Relaxed structures from a DFT study of interstitial Na at the I1 stacking fault on (0001) in GaN (P63mc)

They can include metastable forms and reference structures, such as a clean host or a free molecule. Learned potentials proposed many of the starting structures, and made any amorphous part.

A guest at one site (Ga108N108Na, charge +1), relaxed in r2SCAN:
217
Lattice="9.551 -5.5143 0 0 11.0286 0 -1.5918 0.9191 23.3344" pbc="T T T"
Ga 4.777 -2.758 0.008
Ga 7.959 -2.756 0.006
Ga 0 0 0.006
Ga 3.185 0 0.006
Ga 6.37 0.001 0.008
Ga 1.593 2.758 0.006
Ga 4.778 2.758 0.006
Ga 7.96 2.756 0.008
Ga 0 5.516 0.007
Ga 3.186 5.516 0.008
Ga 6.367 5.515 0.007
Ga 1.593 8.27 0.006
N 4.777 -2.757 1.953
N 7.96 -2.757 1.952
N 0.001 0.001 1.951
N 3.184 0.001 1.951
N 6.369 0 1.953
N 1.592 2.757 1.951
N 4.776 2.758 1.952
N 7.96 2.757 1.953
N 0.001 5.515 1.953
N 3.185 5.515 1.953
N 6.368 5.515 1.953
N 1.593 8.272 1.952
Ga 6.369 -3.676 2.593
Ga 1.592 -0.918 2.592
Ga 4.776 -0.919 2.592
Ga 7.96 -0.919 2.593
Ga 0.001 1.839 2.593
Ga 3.184 1.839 2.592
Ga 6.368 1.839 2.593
Ga 1.593 4.595 2.593
Ga 4.777 4.596 2.593
Ga 7.96 4.596 2.593
Ga 0.001 7.353 2.593
Ga 3.185 7.353 2.593
N 6.369 -3.676 4.542
N 1.592 -0.918 4.541
N 4.776 -0.918 4.541
N 7.961 -0.92 4.542
N 0.001 1.839 4.542
N 3.184 1.839 4.541
N 6.368 1.839 4.542
N 1.592 4.595 4.542
N 4.777 4.596 4.542
N 7.961 4.597 4.542
N 0.001 7.352 4.542
N 3.185 7.353 4.542
Ga 4.777 -2.756 5.177
Ga 7.961 -2.757 5.18
Ga 0.001 0.001 5.18
Ga 3.184 0.001 5.178
Ga 6.369 -0.001 5.177
Ga 1.592 2.757 5.18
Ga 4.775 2.758 5.177
Ga 7.961 2.758 5.177
Ga 0.001 5.514 5.178
Ga 3.184 5.514 5.177
Ga 6.369 5.515 5.178
Ga 1.592 8.273 5.177
N 4.778 -2.756 7.129
N 7.962 -2.758 7.134
N 0.001 0.002 7.134
N 3.183 0.001 7.131
N 6.369 -0.001 7.129
N 1.591 2.757 7.134
N 4.775 2.758 7.129
N 7.961 2.759 7.129
N 0.001 5.513 7.131
N 3.184 5.513 7.129
N 6.369 5.515 7.131
N 1.592 8.273 7.129
Ga 6.369 -3.676 7.765
Ga 1.592 -0.918 7.764
Ga 4.775 -0.918 7.761
Ga 7.961 -0.919 7.765
Ga 0.001 1.839 7.77
Ga 3.184 1.839 7.764
Ga 6.368 1.839 7.754
Ga 1.592 4.595 7.765
Ga 4.778 4.596 7.761
Ga 7.961 4.596 7.765
Ga 0.001 7.352 7.761
Ga 3.185 7.353 7.754
N 6.369 -3.675 9.722
N 1.592 -0.918 9.722
N 4.774 -0.917 9.716
N 7.96 -0.92 9.722
N 0.001 1.839 9.732
N 3.184 1.839 9.722
N 6.368 1.839 9.706
N 1.593 4.595 9.722
N 4.779 4.597 9.716
N 7.961 4.596 9.722
N 0.001 7.35 9.716
N 3.185 7.353 9.706
Ga 3.184 0.001 10.35
Ga 6.366 0.006 10.336
Ga 4.782 2.757 10.336
Ga 7.957 2.753 10.336
Ga 0.001 5.514 10.35
Ga 3.187 5.52 10.336
Ga 6.369 5.515 10.35
Ga 1.596 8.267 10.336
Ga 4.771 8.272 10.336
Ga 7.959 -2.756 10.354
Ga 0.001 -0.001 10.354
Ga 1.594 2.758 10.354
N 7.952 -2.752 12.326
N 3.182 0.002 12.313
N 6.361 0.013 12.295
N 7.953 2.745 12.295
N 1.601 2.762 12.326
N 4.791 2.758 12.295
N 0.001 5.511 12.313
N 3.192 5.527 12.295
N 6.371 5.516 12.313
N 1.6 8.259 12.295
N 4.762 8.272 12.295
N 0.001 11.02 12.326
Ga 7.959 -4.596 12.95
Ga 6.338 -1.82 12.899
Ga 1.594 0.919 12.95
Ga 4.772 0.927 12.941
Ga 7.956 0.912 12.941
Ga 0.001 3.678 12.95
Ga 3.215 3.694 12.899
Ga 6.377 3.677 12.941
Ga 1.597 6.426 12.941
Ga 4.781 6.441 12.941
Ga 0.001 9.156 12.899
Ga 3.176 9.191 12.941
N 7.978 -4.584 14.923
N 6.27 -1.781 14.857
N 1.574 0.93 14.923
N 4.758 0.94 14.901
N 7.951 0.893 14.901
N 0.001 3.655 14.923
N 3.283 3.733 14.857
N 6.396 3.682 14.901
N 1.601 6.407 14.901
N 4.795 6.454 14.901
N 0.001 9.077 14.857
N 3.157 9.197 14.901
Ga 7.796 -2.662 15.448
Ga 1.757 2.852 15.448
Ga 0.001 10.839 15.448
Ga 3.178 0.004 15.548
Ga 6.34 0.033 15.549
Ga 7.947 2.717 15.549
Ga 4.819 2.766 15.549
Ga 0.001 5.507 15.548
Ga 3.213 5.547 15.549
Ga 6.375 5.519 15.548
Ga 1.606 8.231 15.549
Ga 4.734 8.281 15.549
Na 0.001 1.838 16.481
N 7.929 -2.739 17.495
N 3.204 -0.011 17.502
N 6.367 0.004 17.498
N 1.624 2.776 17.495
N 4.78 2.757 17.498
N 7.958 2.754 17.498
N 0.001 5.537 17.502
N 3.186 5.518 17.498
N 6.349 5.504 17.502
N 1.595 8.269 17.498
N 4.773 8.272 17.498
N 0.001 10.993 17.495
Ga 6.351 -1.828 18.159
Ga 1.653 0.885 18.199
Ga 4.784 0.923 18.153
Ga 7.953 0.925 18.153
Ga 0.001 3.746 18.199
Ga 3.202 3.687 18.159
Ga 6.367 3.668 18.153
Ga 1.6 6.439 18.153
Ga 4.769 6.437 18.153
Ga 7.9 6.399 18.199
Ga 0.001 9.171 18.159
Ga 3.186 9.182 18.153
N 3.184 -1.838 20.099
N 6.364 -1.836 20.102
N 1.597 0.917 20.118
N 4.777 0.92 20.099
N 7.959 0.919 20.099
N 0.001 3.682 20.118
N 3.188 3.679 20.102
N 6.369 3.676 20.099
N 1.594 6.433 20.099
N 4.776 6.435 20.099
N 7.956 6.431 20.118
N 0.001 9.186 20.102
Ga 4.775 -2.758 20.751
Ga 7.953 -2.753 20.755
Ga 3.196 -0.006 20.76
Ga 6.368 0.002 20.751
Ga 1.6 2.762 20.755
Ga 4.778 2.757 20.751
Ga 7.958 2.756 20.751
Ga 0.001 5.528 20.759
Ga 3.185 5.517 20.751
Ga 6.357 5.508 20.759
Ga 1.594 8.271 20.751
Ga 0.001 11.021 20.755
N 4.776 -2.757 22.695
N 7.96 -2.756 22.695
N 0.001 0 22.695
N 3.187 -0.001 22.699
N 6.369 0.001 22.695
N 1.593 2.758 22.695
N 4.777 2.757 22.695
N 7.96 2.758 22.695
N 0.001 5.517 22.699
N 3.184 5.515 22.695
N 6.366 5.514 22.699
N 1.593 8.272 22.695

A guest at one site (Ga108N108Na, charge +1), relaxed in r2SCAN:
217
Lattice="9.551 -5.5143 0 0 11.0286 0 -1.5918 0.9191 23.3344" pbc="T T T"
Ga 3.18 -0.001 -0.002
Ga 1.589 2.755 -0.001
Ga 4.772 2.756 -0.002
N 7.956 -2.759 1.947
N 3.18 -0.001 1.95
N 6.364 -0.001 1.947
N 4.772 2.756 1.95
N 7.956 2.756 1.947
N -0.003 5.513 1.947
N 3.18 5.513 1.948
N 6.364 5.513 1.947
N 1.588 8.27 1.947
N 4.772 8.27 1.947
N -0.003 11.027 1.948
N 1.589 2.756 1.951
Ga 4.773 -0.921 2.579
Ga 7.956 -0.921 2.578
Ga -0.004 1.837 2.579
Ga 3.18 1.837 2.582
Ga 6.365 1.836 2.579
Ga 1.588 4.595 2.579
Ga 4.772 4.595 2.579
Ga 7.955 4.594 2.578
Ga -0.003 7.351 2.578
Ga 3.18 7.352 2.578
Ga 6.364 7.351 2.578
Ga 1.588 10.107 2.579
N 4.774 -0.923 4.534
N 7.956 -0.921 4.531
N -0.006 1.837 4.534
N 3.18 1.837 4.54
N 6.367 1.836 4.534
N 1.587 4.596 4.534
N 4.773 4.596 4.534
N 7.955 4.594 4.531
N -0.003 7.351 4.532
N 3.18 7.352 4.531
N 6.364 7.351 4.532
N 1.587 10.106 4.534
Ga 7.952 -2.757 5.161
Ga 3.18 -0.007 5.158
Ga 6.366 -0.003 5.158
Ga 1.584 2.758 5.158
Ga 4.777 2.758 5.158
Ga 7.959 2.758 5.161
Ga -0.007 5.515 5.161
Ga 3.18 5.516 5.158
Ga 6.367 5.515 5.161
Ga 1.588 8.266 5.161
Ga 4.772 8.266 5.161
Ga -0.006 11.026 5.158
N 7.949 -2.755 7.118
N 3.18 -0.013 7.118
N 6.369 -0.004 7.116
N 1.579 2.761 7.118
N 4.782 2.761 7.118
N 7.962 2.759 7.118
N -0.009 5.517 7.119
N 3.18 5.519 7.116
N 6.37 5.517 7.118
N 1.588 8.263 7.118
N 4.772 8.263 7.118
N -0.008 11.024 7.116
Ga 4.783 -0.93 7.731
Ga -0.017 1.832 7.731
Ga 3.18 1.837 7.708
Ga 6.377 1.832 7.731
Ga 1.586 4.608 7.731
Ga 4.775 4.608 7.731
Ga 1.577 10.099 7.731
Ga 7.958 -0.922 7.756
Ga 7.953 4.593 7.756
Ga -0.004 7.351 7.754
Ga 3.18 7.354 7.756
Ga 6.364 7.351 7.754
N 3.18 1.837 9.642
N 4.8 -0.948 9.697
N 7.957 -0.921 9.718
N -0.042 1.826 9.696
N 6.402 1.826 9.697
N 1.579 4.632 9.697
N 4.782 4.632 9.697
N 7.954 4.593 9.718
N -0.004 7.351 9.713
N 3.18 7.353 9.718
N 6.364 7.351 9.713
N 1.56 10.081 9.697
Ga 3.18 -0.124 10.255
Ga 1.482 2.817 10.255
Ga 4.878 2.817 10.255
Ga 7.935 -2.754 10.36
Ga 6.37 -0.005 10.353
Ga 7.977 2.761 10.36
Ga -0.018 5.529 10.36
Ga 3.18 5.52 10.353
Ga 6.379 5.529 10.36
Ga 1.582 8.249 10.36
Ga 4.778 8.249 10.36
Ga -0.01 11.023 10.353
Na 3.18 1.837 11.661
N 7.95 -2.763 12.315
N 3.18 -0.065 12.342
N 6.399 -0.022 12.313
N 1.533 2.788 12.342
N 4.827 2.788 12.342
N 7.961 2.752 12.315
N -0.003 5.52 12.315
N 6.363 5.52 12.315
N 3.18 5.553 12.313
N 1.582 8.267 12.315
N 4.778 8.267 12.315
N -0.038 11.007 12.313
Ga 6.368 -1.857 12.972
Ga 7.973 0.922 12.972
Ga -0.037 3.694 12.98
Ga 6.397 3.694 12.98
Ga 1.575 6.444 12.972
Ga 4.785 6.444 12.972
Ga 7.938 6.437 12.972
Ga -0.008 9.172 12.972
Ga 3.18 9.151 12.98
Ga 1.481 0.855 13.058
Ga 4.879 0.855 13.058
Ga 3.18 3.799 13.058
N 6.364 -1.84 14.92
N 7.956 0.918 14.92
N -0.011 3.679 14.927
N 6.371 3.679 14.927
N 1.588 6.432 14.92
N 4.773 6.432 14.92
N 7.955 6.432 14.92
N -0.004 9.188 14.92
N 3.18 9.181 14.927
N 1.577 0.911 14.963
N 4.784 0.911 14.963
N 3.18 3.688 14.963
Ga 7.954 -2.761 15.574
Ga 3.18 -0.016 15.582
Ga 6.385 -0.014 15.594
Ga 1.576 2.763 15.582
Ga 4.784 2.763 15.582
Ga 7.958 2.754 15.574
Ga -0.003 5.516 15.574
Ga 3.18 5.537 15.594
Ga 6.363 5.516 15.574
Ga 1.585 8.269 15.574
Ga 4.775 8.269 15.574
Ga -0.025 11.015 15.594
N 7.955 -2.76 17.518
N 3.18 -0.003 17.521
N 6.369 -0.004 17.528
N 1.587 2.757 17.521
N 4.773 2.757 17.521
N 7.956 2.754 17.518
N -0.003 5.514 17.518
N 3.18 5.519 17.528
N 6.363 5.514 17.518
N 1.587 8.27 17.518
N 4.773 8.27 17.518
N -0.009 11.024 17.528
Ga 6.365 -1.843 18.168
Ga 1.587 0.917 18.164
Ga 4.773 0.917 18.164
Ga 7.959 0.919 18.168
Ga -0.006 3.676 18.164
Ga 3.18 3.676 18.164
Ga 6.366 3.676 18.164
Ga 1.586 6.434 18.168
Ga 4.775 6.434 18.168
Ga 7.952 6.433 18.168
Ga -0.004 9.186 18.168
Ga 3.18 9.187 18.164
N 6.364 -1.84 20.111
N 1.588 0.918 20.108
N 4.772 0.918 20.108
N 7.957 0.918 20.111
N -0.004 3.675 20.108
N 3.18 3.675 20.108
N 6.364 3.675 20.108
N 1.588 6.432 20.111
N 4.773 6.432 20.111
N 7.955 6.432 20.111
N -0.003 9.188 20.111
N 3.18 9.188 20.108
Ga 3.18 -0.001 20.748
Ga 6.364 -0.001 20.748
Ga 1.588 2.756 20.748
Ga 4.772 2.756 20.748
Ga 3.18 5.513 20.749
Ga -0.003 11.027 20.749
Ga 7.956 -2.758 20.751
Ga 7.955 2.756 20.75
Ga -0.003 5.512 20.751
Ga 6.364 5.513 20.75
Ga 1.589 8.27 20.75
Ga 4.772 8.27 20.75
N 7.956 -2.758 22.697
N 3.18 -0.001 22.695
N 6.364 -0.001 22.696
N 1.588 2.756 22.696
N 4.772 2.756 22.695
N 7.956 2.756 22.697
N -0.003 5.512 22.697
N 3.18 5.512 22.696
N 6.364 5.513 22.697
N 1.589 8.27 22.697
N 4.772 8.27 22.697
N -0.003 11.028 22.696
Ga 6.364 -1.839 23.331
Ga 4.772 0.918 23.331
Ga 7.956 0.918 23.331
Ga 6.364 3.675 23.331
Ga 1.589 6.432 23.332
Ga 4.772 6.432 23.331
Ga 7.956 6.432 23.332
Ga -0.004 9.189 23.331
Ga 3.18 9.19 23.331
